Relaxed structures from a DFT study of an O vacancy near the interface of amorphous HfO2 on amorphous InGa3Zn2O8

They can include metastable forms and reference structures, such as a clean host or a free molecule. Learned potentials proposed many of the starting structures, and made any amorphous part.

A reaction's end (Ga30H2Hf40In10O159Zn20, charge +2), relaxed in r2SCAN:
261
Lattice="11 0 0 0 11 0 0 0 25.96" pbc="T T T"
Ga 0.86 4.86 0.196
O 0.611 1.342 0.386
Ga 1.807 9.363 0.544
O 4.51 5.75 0.726
O 4.291 10.99 0.664
O 0.532 8.059 0.83
O 3.446 8.464 0.914
Zn 4.756 1.893 0.972
O 10.263 5.841 0.963
In 9.715 2.453 1.093
O 7.69 9.968 1.32
Zn 7.278 0.856 1.728
O 1.817 5.525 1.692
O 7.178 5.868 1.692
Zn 7.079 7.975 1.764
In 9.778 9.821 1.82
O 1.025 10.37 1.935
Zn 5.71 4.571 2.015
Ga 1.391 1.3 2.12
Ga 4.508 9.773 2.095
O 3.143 2.03 2.169
O 6.197 2.614 2.16
Ga 0.486 6.786 2.286
O 9.031 7.793 2.331
O 0.586 3.049 2.394
In 3.461 6.779 2.425
O 9.333 0.863 2.467
Ga 8.879 5.608 2.518
O 8.874 3.721 2.581
Zn 2.594 3.847 2.666
O 5.255 8.073 2.844
O 5.776 0.048 2.996
O 1.686 7.86 3.191
O 4.244 4.854 3.322
O 3.345 10.186 3.475
Zn 7.485 2.915 3.643
O 10.554 5.807 3.58
Zn 4.077 1.037 3.674
Ga 1.508 9.683 3.708
Ga 0.148 4.082 3.893
O 10.28 9.648 4.015
O 1.155 0.759 4.057
O 8.111 6.07 4.274
In 10.056 0.795 4.486
In 9.045 7.943 4.478
Ga 6.721 10.609 4.486
O 1.876 4.337 4.584
Ga 5.474 7.792 4.693
O 3.54 6.903 4.762
O 7.083 8.848 4.751
O 7.993 0.942 4.953
O 10.234 2.939 5.023
Ga 3.527 5.042 5.064
O 3.686 2.033 5.229
O 6.612 3.572 5.195
Ga 7.278 5.207 5.617
O 1.637 9.364 5.582
O 5.832 6.324 5.765
O 5.828 0.225 5.988
In 1.922 1.236 5.967
Ga 2.74 8.004 5.993
Zn 5.033 2.903 6.196
O 4.536 8.671 6.299
O 9.778 7.843 6.432
O 10.796 0.333 6.564
Zn 10.987 9.323 6.585
Ga 7.407 1.093 6.752
Ga 10.448 3.296 6.795
O 3.722 4.578 6.899
Ga 4.683 10.345 7.09
O 10.889 5.032 7.187
O 8.213 5.139 7.248
O 1.142 2.679 7.281
O 3.004 0.046 7.376
Zn 1.783 5.161 7.429
Zn 5.456 7.222 7.398
Ga 9.626 6.37 7.488
O 2.055 7.184 7.485
O 6.289 2.319 7.587
O 9.099 2.272 7.604
O 8.242 10.724 7.788
Ga 9.886 0.54 8.207
O 7.145 7.624 8.283
O 0.322 9.751 8.619
O 5.681 10.357 8.633
In 7.7 3.584 8.655
Ga 7.351 9.379 8.791
Ga 2.122 10.303 8.824
Ga 4.192 4.624 8.939
O 4.459 6.609 8.94
Zn 1.76 2.549 9.027
O 3.789 2.801 9.145
Zn 5.434 1.497 9.193
O 10.051 6.875 9.234
Ga 2.663 7.27 9.284
O 3.353 9.077 9.418
O 6.053 4.635 9.544
O 2.369 5.328 9.499
O 1.916 0.709 9.949
O 9.874 0.907 10.042
In 6.317 6.682 10.047
Ga 10.675 8.594 9.964
O 7.127 2.06 10.102
O 8.878 9.214 10.11
O 8.878 4.088 10.432
O 1.282 7.751 10.547
O 6.381 8.833 10.536
Ga 4.726 9.832 10.547
Ga 9.569 5.785 10.637
O 4.779 0.641 10.781
O 1.192 3.08 10.785
Ga 8.296 1.006 11.017
Zn 0.475 0.371 11.13
In 3.288 1.983 11.216
H 8.228 6.557 11.155
Ga 1.857 4.808 11.316
Zn 7.252 3.487 11.564
O 3.588 4.059 11.595
Ga 7.87 9.096 11.639
O 10.986 5.268 11.673
O 0.046 9.54 11.835
O 5.425 6.555 11.899
In 10.334 3.105 12.066
O 4.313 9.231 12.243
O 7.604 10.777 12.246
O 8.398 2.119 12.516
Ga 4.784 5.005 12.531
Ga 1.152 8.004 12.45
O 0.023 1.241 12.808
O 2.129 6.293 12.771
O 2.849 0.93 12.936
H 7.792 7.102 12.901
O 6.236 4.006 13.02
O 7.654 8.033 13.13
Zn 5.554 8.068 13.107
O 1.3 3.66 13.364
O 10.604 7.357 13.381
Zn 10.412 10.414 13.465
Zn 3.441 10.188 13.579
O 9.717 4.189 13.819
Hf 0.298 5.454 13.868
O 2.09 8.584 14.032
Hf 7.407 0.884 14.145
Hf 1.595 1.88 14.149
O 4.309 5.25 14.344
Hf 3.178 6.923 14.704
O 8.928 10.694 14.696
O 5.722 2.017 14.805
Zn 9.468 7.686 14.896
O 4.949 7.948 14.91
O 0.54 10.795 15.05
Hf 5.71 4.013 15.101
O 6.147 10.596 15.23
O 8.474 2.147 15.368
O 1.692 5.662 15.362
O 3.048 2.414 15.527
O 3.292 10.55 15.47
O 7.315 5.057 15.602
O 10.139 5.913 15.634
O 0.411 2.178 15.785
Hf 9.128 4.103 15.827
Hf 9.947 0.847 16.122
O 8.037 8.037 16.062
Hf 1.596 9.47 16.15
Hf 4.595 0.925 16.173
Hf 6.172 8.87 16.415
O 2.715 7.684 16.585
O 10.95 8.111 16.607
O 5.386 3.98 17.075
O 10.978 4.117 17.073
Hf 0.715 6.198 17.104
Hf 1.835 2.987 17.176
O 5.505 7.199 17.527
O 10.095 10.389 17.514
O 5.973 1.214 17.628
O 8.44 4.279 17.727
Hf 6.834 5.604 17.84
Hf 9.103 8.527 17.804
O 4.882 9.761 17.797
O 9.531 1.847 17.887
O 3.505 1.862 17.909
O 7.438 9.665 17.949
O 2.128 10.132 17.879
O 2.2 4.838 18.012
Hf 3.694 8.09 18.43
O 1.046 1.786 18.583
O 8.232 6.856 18.66
Hf 5.275 2.839 18.831
Hf 10.066 3.658 18.916
O 10.755 5.779 18.903
O 1.662 7.521 18.954
Hf 10.105 0.447 19.267
Hf 2.684 0.504 19.345
Hf 6.437 10.982 19.259
O 6.092 4.757 19.461
O 10.153 8.44 19.547
O 3.854 6.469 19.67
O 6.93 2.095 19.811
Hf 1.798 5.633 19.933
O 4.643 0.941 20.002
O 3.282 9.425 20.067
O 8.389 10.816 20.115
O 0.796 10.783 20.186
O 0.74 3.92 20.321
O 8.856 4.539 20.266
O 4.178 3.453 20.442
O 9.872 2.1 20.474
Hf 9.474 6.505 20.458
Hf 0.978 8.775 20.52
O 6.152 9.767 20.938
O 2.365 1.619 21.138
Hf 4.748 5.335 21.201
Hf 7.616 3.273 21.3
O 0.423 6.796 21.264
O 8.063 7.699 21.305
Hf 0.566 2.32 21.552
O 2.67 5.607 21.752
Hf 8.122 9.641 21.817
Hf 4.38 9.058 21.868
O 10.283 9.479 21.934
Hf 4.208 2.027 22.021
O 6.645 4.915 22.002
O 5.303 7.197 22.016
O 2.294 8.446 22.139
O 6.226 2.156 22.507
O 9.154 5.733 22.467
O 4.221 10.976 22.52
O 8.704 2.833 22.947
O 4.244 3.988 22.909
Hf 7.249 6.694 22.944
O 0.483 3.502 23.142
Hf 1.634 6.774 23.087
O 0.435 0.953 23.234
O 7.211 8.723 23.486
O 8.683 10.775 23.493
Hf 10.674 10.166 23.747
Hf 9.654 4.401 23.885
O 3.172 1.734 24.029
O 0.336 8.215 23.971
O 4.275 8.935 24.011
Hf 7.104 2.215 24.411
O 3.103 6.368 24.408
O 0.316 5.803 24.524
O 5.796 5.977 24.462
Hf 3.926 10.874 24.558
O 6.068 0.325 24.682
Hf 1.266 2.191 24.679
O 8.486 6.58 24.726
Hf 4.134 4.492 24.795
O 1.918 10.312 24.954
O 8.035 3.935 25.077
Hf 7.499 9.977 25.149
Hf 4.642 7.47 25.345
O 5.425 3.021 25.418
Hf 10.193 7.371 25.401
O 10.669 3.507 25.536
O 2.328 3.832 25.497
O 9.607 9.426 25.512
Zn 7.204 5.501 25.793
O 8.197 1.287 25.894
O 6.291 8.403 25.951

A reaction's end (Ga30H2Hf40In10O159Zn20, charge +2), relaxed in r2SCAN:
261
Lattice="11 0 0 0 11 0 0 0 25.96" pbc="T T T"
Ga 0.866 4.844 0.21
O 0.61 1.329 0.366
Ga 1.811 9.351 0.532
O 4.51 5.737 0.734
O 4.25 10.995 0.654
O 0.566 8.023 0.792
O 3.45 8.458 0.904
Zn 4.751 1.893 0.974
O 10.264 5.822 0.958
In 9.714 2.45 1.066
O 7.68 9.971 1.324
Zn 7.259 0.864 1.685
O 1.825 5.511 1.7
O 7.178 5.871 1.688
Zn 7.089 7.97 1.763
In 9.783 9.843 1.793
O 1.035 10.365 1.915
Ga 1.393 1.305 2.101
O 6.21 2.626 2.125
Zn 5.704 4.582 2.063
Ga 4.487 9.771 2.072
O 3.149 2.031 2.17
Ga 0.497 6.788 2.271
O 9.066 7.81 2.276
O 9.335 0.874 2.441
O 0.593 3.052 2.364
In 3.456 6.775 2.445
O 8.894 3.723 2.55
Ga 8.901 5.604 2.481
Zn 2.631 3.842 2.7
O 5.231 8.081 2.833
O 5.745 0.067 2.949
O 1.691 7.866 3.168
O 4.239 4.903 3.377
O 3.343 10.149 3.48
Zn 7.542 2.852 3.596
O 10.576 5.813 3.567
Zn 4.03 1.001 3.679
Ga 1.492 9.678 3.707
Ga 0.167 4.087 3.864
O 1.17 0.768 4.038
O 10.308 9.663 3.969
O 8.145 6.11 4.204
In 9.071 7.974 4.432
Ga 6.745 10.646 4.404
In 10.078 0.818 4.453
O 1.893 4.269 4.586
Ga 5.453 7.901 4.675
O 7.107 8.891 4.664
O 3.468 6.92 4.839
O 8.003 0.986 4.874
O 10.254 2.965 5.006
O 6.604 3.582 5.073
Ga 3.454 5.08 5.145
O 3.662 1.962 5.249
Ga 7.192 5.239 5.439
O 1.624 9.368 5.586
O 5.872 6.46 5.698
O 5.871 0.214 5.929
In 1.878 1.26 5.991
Zn 5.024 2.95 6.076
Ga 2.76 8.061 6.061
O 4.573 8.694 6.332
O 9.683 7.951 6.435
O 10.811 0.325 6.507
Zn 0.01 9.324 6.647
Ga 7.428 1.108 6.689
Ga 10.42 3.412 6.768
O 4.073 4.576 6.845
O 10.586 5.197 7.143
O 7.943 5.26 7.148
Ga 4.73 10.391 7.065
O 1.002 2.638 7.34
O 3.045 0.063 7.396
Zn 5.626 7.236 7.391
O 6.232 2.307 7.473
O 9.025 2.307 7.456
Ga 9.214 6.57 7.528
O 2.086 7.433 7.662
O 8.287 10.762 7.745
Ga 9.912 0.662 8.103
Zn 1.017 5.854 8.107
O 7.34 7.627 8.34
In 7.572 3.648 8.43
O 0.441 9.784 8.627
O 5.738 10.386 8.603
Ga 4.17 4.696 8.776
Ga 7.437 9.453 8.817
O 4.576 6.655 8.936
Ga 2.21 10.368 8.884
Zn 1.78 2.633 9.014
Zn 5.371 1.512 9.073
O 3.788 2.903 9.137
O 10.211 6.964 9.157
Ga 2.848 7.427 9.402
O 2.368 5.486 9.515
O 9.232 4.294 9.645
O 3.454 9.2 9.62
O 6.109 4.653 9.683
O 9.995 0.97 9.921
O 7.11 2.074 9.904
O 1.956 0.792 9.977
Ga 10.752 8.703 9.989
O 8.954 9.309 10.124
In 6.389 6.744 10.157
H 9.052 3.662 10.414
O 6.504 8.948 10.536
Ga 9.663 5.86 10.555
O 1.352 7.802 10.594
Ga 4.868 9.958 10.665
O 4.825 0.779 10.756
O 1.311 3.179 10.81
Ga 8.444 1.268 10.864
Zn 0.507 0.4 11.141
H 8.283 6.439 11.136
In 3.299 2.074 11.243
Zn 6.75 3.428 11.302
Ga 1.93 4.929 11.338
O 3.631 4.15 11.601
O 8.679 2.89 11.7
O 10.992 5.293 11.675
Ga 7.968 9.333 11.699
O 0.065 9.572 11.844
O 5.38 6.659 11.945
O 7.808 0.152 12.234
In 10.633 3.14 12.215
O 4.715 9.459 12.422
Ga 1.167 8.033 12.48
Ga 4.793 5.088 12.586
O 2.145 6.294 12.789
O 2.847 0.911 12.905
O 10.995 1.192 12.851
O 6.144 3.896 12.989
O 7.796 8.262 13.113
Zn 5.85 8.101 13.219
O 10.659 7.392 13.433
O 1.361 3.61 13.478
Zn 10.383 10.364 13.498
Zn 3.515 10.197 13.619
O 9.825 4.161 13.905
Hf 0.314 5.514 13.931
O 2.182 8.616 13.99
Hf 1.651 1.784 14.229
Hf 7.312 0.721 14.28
O 4.334 5.273 14.395
Zn 9.038 7.601 14.528
Hf 3.233 6.973 14.736
O 5.697 1.96 14.837
O 8.906 10.611 14.768
O 5.005 7.944 14.942
O 0.542 10.775 15.042
Hf 5.697 3.969 15.109
O 8.46 2.108 15.28
O 6.117 10.543 15.326
O 1.707 5.727 15.392
O 3.25 10.612 15.491
O 3.074 2.44 15.559
O 7.297 5.024 15.574
O 10.085 5.966 15.637
O 0.445 2.12 15.846
Hf 9.124 4.114 15.819
Hf 9.94 0.833 16.125
O 7.992 7.953 16.08
Hf 4.547 0.948 16.236
Hf 1.565 9.465 16.205
Hf 6.168 8.801 16.509
O 2.776 7.751 16.594
O 0.015 8.11 16.707
O 5.388 3.934 17.078
O 10.957 4.114 17.051
Hf 0.675 6.195 17.116
Hf 1.821 2.993 17.212
O 10.119 10.379 17.51
O 5.481 7.156 17.573
O 5.96 1.192 17.653
O 8.423 4.25 17.724
Hf 9.143 8.484 17.753
O 9.505 1.826 17.874
O 3.485 1.856 17.939
Hf 6.837 5.577 17.855
O 4.904 9.724 17.907
O 7.478 9.652 17.95
O 2.114 10.174 17.897
O 2.176 4.84 18.028
Hf 3.679 8.072 18.483
O 1.02 1.823 18.63
O 8.231 6.838 18.65
Hf 5.274 2.823 18.861
Hf 10.052 3.642 18.916
O 10.736 5.763 18.907
O 1.655 7.517 18.973
Hf 10.07 0.426 19.271
Hf 6.418 10.941 19.269
Hf 2.662 0.507 19.389
O 6.077 4.742 19.468
O 10.133 8.432 19.543
O 3.836 6.453 19.702
O 6.921 2.078 19.825
O 4.628 0.933 20.023
Hf 1.776 5.628 19.953
O 3.24 9.428 20.095
O 8.367 10.805 20.133
O 0.764 10.786 20.199
O 0.709 3.923 20.337
O 8.836 4.528 20.253
O 9.836 2.093 20.47
O 4.163 3.443 20.455
Hf 9.457 6.495 20.457
Hf 0.952 8.771 20.538
O 6.134 9.743 20.954
O 2.346 1.621 21.163
Hf 4.733 5.317 21.228
Hf 7.619 3.255 21.307
O 0.408 6.79 21.266
O 8.042 7.682 21.303
Hf 0.536 2.311 21.552
O 2.649 5.587 21.77
Hf 8.112 9.62 21.824
Hf 4.359 9.04 21.888
O 10.272 9.465 21.933
Hf 4.199 2.017 22.037
O 6.639 4.895 22.007
O 5.291 7.18 22.031
O 2.276 8.433 22.157
O 6.218 2.141 22.509
O 9.147 5.716 22.452
O 4.205 10.963 22.522
O 4.239 3.981 22.92
Hf 7.245 6.673 22.947
O 8.697 2.827 22.959
O 0.467 3.498 23.136
Hf 1.62 6.756 23.103
O 0.418 0.945 23.23
O 7.224 8.696 23.502
O 8.675 10.76 23.492
Hf 10.668 10.154 23.75
Hf 9.639 4.406 23.899
O 3.163 1.723 24.026
O 0.3 8.194 23.959
O 4.276 8.924 24.017
Hf 7.095 2.198 24.409
O 3.1 6.364 24.415
O 0.312 5.792 24.535
O 5.795 5.961 24.467
Hf 3.906 10.863 24.557
O 6.054 0.309 24.684
Hf 1.257 2.191 24.664
O 8.495 6.513 24.718
Hf 4.133 4.484 24.81
O 1.899 10.285 24.928
O 8.038 3.899 25.106
Hf 7.492 9.972 25.153
O 5.418 3.004 25.403
Hf 10.181 7.36 25.408
Hf 4.642 7.457 25.354
O 10.674 3.501 25.525
O 2.327 3.82 25.494
O 9.606 9.419 25.517
Zn 7.188 5.464 25.801
O 8.201 1.252 25.869
O 6.292 8.395 25.955

A reaction's end (Ga30H2Hf40In10O159Zn20, charge +2), relaxed in r2SCAN:
261
Lattice="11 0 0 0 11 0 0 0 25.96" pbc="T T T"
Ga 0.84 4.911 0.12
O 0.607 1.47 0.528
Ga 1.787 9.408 0.55
O 4.348 10.966 0.652
O 4.487 5.745 0.795
O 0.458 8.143 0.847
Zn 4.811 1.868 0.93
O 10.246 5.864 0.933
O 3.401 8.473 0.924
In 9.687 2.445 1.057
O 7.686 9.975 1.3
O 1.803 5.609 1.596
Zn 7.269 0.846 1.716
O 7.171 5.834 1.688
Zn 7.079 7.959 1.731
In 9.777 9.829 1.81
O 1.034 10.405 1.95
Zn 5.661 4.575 2.032
O 3.192 1.997 2.108
Ga 4.498 9.79 2.106
Ga 1.418 1.332 2.224
O 6.184 2.643 2.155
Ga 0.471 6.821 2.249
Zn 2.642 3.873 2.269
O 9.018 7.796 2.291
O 9.339 0.877 2.484
O 8.919 3.694 2.547
Ga 8.905 5.575 2.481
In 3.444 6.805 2.466
O 0.821 3.162 2.678
O 5.251 8.094 2.827
O 5.777 0.077 3.005
O 1.683 7.853 3.204
O 4.025 4.782 3.362
O 3.333 10.206 3.487
Zn 7.528 2.889 3.603
O 10.591 5.833 3.561
Zn 4.094 1.082 3.674
Ga 1.48 9.675 3.704
O 10.304 9.629 3.986
O 1.135 0.745 4.088
Ga 0.257 4.191 4.108
O 8.162 6.035 4.216
In 9.064 7.923 4.43
In 10.056 0.816 4.516
Ga 6.739 10.645 4.487
Ga 5.516 7.845 4.668
O 7.126 8.885 4.701
O 3.602 6.905 4.788
O 8.006 0.969 4.957
O 6.628 3.549 5.131
O 3.628 2.048 5.231
O 10.247 3.058 5.17
Ga 3.481 5.035 5.152
O 1.624 4.797 5.322
Ga 7.317 5.162 5.542
O 1.629 9.357 5.588
O 5.995 6.417 5.708
O 5.847 0.233 5.998
In 1.951 1.069 5.998
Ga 2.785 8.036 5.987
Zn 5.056 2.884 6.178
O 4.578 8.678 6.286
O 9.728 7.798 6.422
O 10.727 0.234 6.536
Zn 10.971 9.254 6.604
Ga 7.456 1.091 6.781
O 4.092 4.548 6.849
Ga 10.469 3.184 6.984
Zn 1.29 5.498 7.108
Ga 4.733 10.334 7.11
O 8.2 5.161 7.209
O 1.108 2.417 7.315
Zn 5.46 7.148 7.335
O 3.022 10.925 7.415
O 2.033 7.228 7.491
O 9.034 2.176 7.618
O 6.294 2.292 7.588
Ga 8.848 6.842 7.699
O 8.238 10.658 7.786
O 10.848 4.68 8.068
Ga 9.9 0.436 8.225
O 7.218 7.638 8.253
In 7.66 3.594 8.637
O 0.279 9.725 8.646
O 5.681 10.316 8.665
Ga 4.16 4.617 8.806
O 4.454 6.655 8.832
Ga 7.338 9.418 8.881
Ga 2.111 10.229 8.879
Zn 1.819 2.561 9.01
O 3.806 2.797 9.146
Zn 5.424 1.527 9.217
O 9.858 6.942 9.261
Ga 2.653 7.216 9.334
O 6.023 4.68 9.508
O 3.326 9.018 9.539
O 2.49 5.335 9.637
Ga 10.345 5.244 9.819
O 1.923 0.653 9.959
O 9.86 0.898 10.033
Ga 10.606 8.586 10.044
O 7.098 2.119 10.134
In 6.141 6.674 10.112
O 8.831 9.268 10.171
O 8.934 4.122 10.289
O 1.203 7.688 10.527
O 6.379 8.755 10.524
Ga 4.723 9.791 10.622
O 4.786 0.604 10.769
O 1.248 3.004 10.782
Ga 8.284 1.034 11.003
Zn 0.458 0.389 11.125
H 8.134 6.06 11.148
In 3.271 1.891 11.232
Ga 1.961 4.71 11.421
O 0.089 5.192 11.5
Zn 7.345 3.561 11.566
H 7.936 6.495 11.749
Ga 7.838 9.097 11.735
O 3.622 3.893 11.761
O 0.057 9.536 11.832
O 5.13 6.582 11.882
In 10.356 3.123 12.087
O 7.532 10.828 12.216
O 4.476 9.249 12.349
Ga 1.14 7.974 12.44
O 8.431 2.155 12.489
Ga 4.792 4.966 12.564
O 0.004 1.23 12.807
O 2.14 6.277 12.798
O 2.818 0.852 12.963
O 6.362 4.151 13.024
O 7.668 7.934 13.074
Zn 5.699 7.982 13.169
O 1.283 3.656 13.338
O 10.598 7.331 13.337
Zn 10.436 10.381 13.479
Zn 3.482 10.141 13.632
O 9.72 4.226 13.805
Hf 0.294 5.491 13.85
O 2.09 8.576 14.027
Hf 7.392 0.886 14.126
Hf 1.568 1.858 14.132
O 4.335 5.227 14.388
Zn 8.989 7.441 14.498
O 5.707 2.055 14.737
Hf 3.195 6.915 14.699
O 8.932 10.719 14.667
O 4.956 7.936 14.936
Hf 5.794 4.045 15.09
O 0.571 10.827 15.054
O 6.151 10.627 15.242
O 8.448 2.175 15.352
O 1.682 5.658 15.356
O 3.011 2.393 15.507
O 3.332 10.524 15.521
O 7.369 5.113 15.635
O 10.117 5.96 15.602
O 0.359 2.229 15.746
Hf 9.175 4.113 15.833
O 8.006 8.007 16.033
Hf 9.933 0.864 16.1
Hf 4.583 0.975 16.123
Hf 1.585 9.459 16.159
Hf 6.178 8.874 16.417
O 2.731 7.674 16.587
O 0.02 8.116 16.689
Hf 1.825 3.001 17.149
O 5.425 3.979 17.058
O 10.973 4.139 17.072
Hf 0.714 6.216 17.084
O 5.52 7.193 17.538
O 10.121 10.394 17.478
O 5.947 1.216 17.599
O 8.459 4.268 17.738
Hf 9.15 8.506 17.708
Hf 6.859 5.609 17.836
O 9.524 1.841 17.877
O 3.498 1.88 17.886
O 4.938 9.729 17.895
O 7.49 9.686 17.893
O 2.142 10.115 17.89
O 2.202 4.83 18.015
Hf 3.709 8.077 18.432
O 1.047 1.804 18.557
O 8.263 6.861 18.637
Hf 5.268 2.84 18.81
Hf 10.074 3.653 18.919
O 10.773 5.776 18.914
O 1.677 7.514 18.971
Hf 10.066 0.422 19.248
Hf 6.404 10.944 19.198
Hf 2.668 0.515 19.317
O 6.12 4.74 19.471
O 10.147 8.455 19.519
O 3.865 6.452 19.658
O 6.913 2.096 19.785
Hf 1.791 5.623 19.923
O 4.622 0.949 19.988
O 3.263 9.422 20.078
O 8.348 10.815 20.096
O 0.773 10.795 20.174
O 8.88 4.551 20.287
O 9.88 2.084 20.45
O 4.164 3.461 20.425
O 0.74 3.912 20.353
Hf 9.47 6.533 20.443
Hf 0.977 8.782 20.485
O 6.115 9.755 20.901
O 2.352 1.599 21.142
Hf 4.739 5.34 21.189
Hf 7.579 3.298 21.25
O 0.408 6.816 21.269
O 8.033 7.698 21.303
Hf 0.558 2.295 21.552
O 2.665 5.637 21.749
Hf 8.066 9.648 21.784
Hf 4.359 9.065 21.864
O 10.23 9.481 21.914
Hf 4.2 2.024 21.989
O 6.627 4.931 22.011
O 5.268 7.199 22.028
O 2.271 8.478 22.143
O 6.214 2.173 22.486
O 9.134 5.768 22.507
O 4.229 10.981 22.527
O 8.708 2.821 22.88
O 4.218 3.984 22.892
Hf 7.219 6.712 22.952
Hf 1.626 6.807 23.07
O 0.525 3.473 23.162
O 0.394 0.959 23.272
O 7.119 8.755 23.451
O 8.623 10.792 23.466
Hf 10.608 10.174 23.709
Hf 9.681 4.358 23.812
O 3.172 1.754 24.036
O 0.343 8.257 23.991
O 4.21 8.935 24.034
Hf 7.112 2.223 24.367
O 3.066 6.348 24.432
O 0.276 5.83 24.482
O 5.747 5.967 24.489
Hf 3.932 10.888 24.558
O 6.067 0.351 24.671
Hf 1.277 2.154 24.72
Hf 4.131 4.483 24.765
O 8.398 6.728 24.762
O 8.044 3.971 24.997
O 1.905 10.44 25.011
Hf 7.462 9.961 25.125
O 5.444 3.035 25.391
Hf 10.156 7.399 25.383
Hf 4.588 7.471 25.367
O 10.663 3.525 25.524
O 9.568 9.458 25.475
O 2.332 3.82 25.557
Zn 7.207 5.502 25.779
O 8.186 1.326 25.893
O 6.242 8.411 25.951
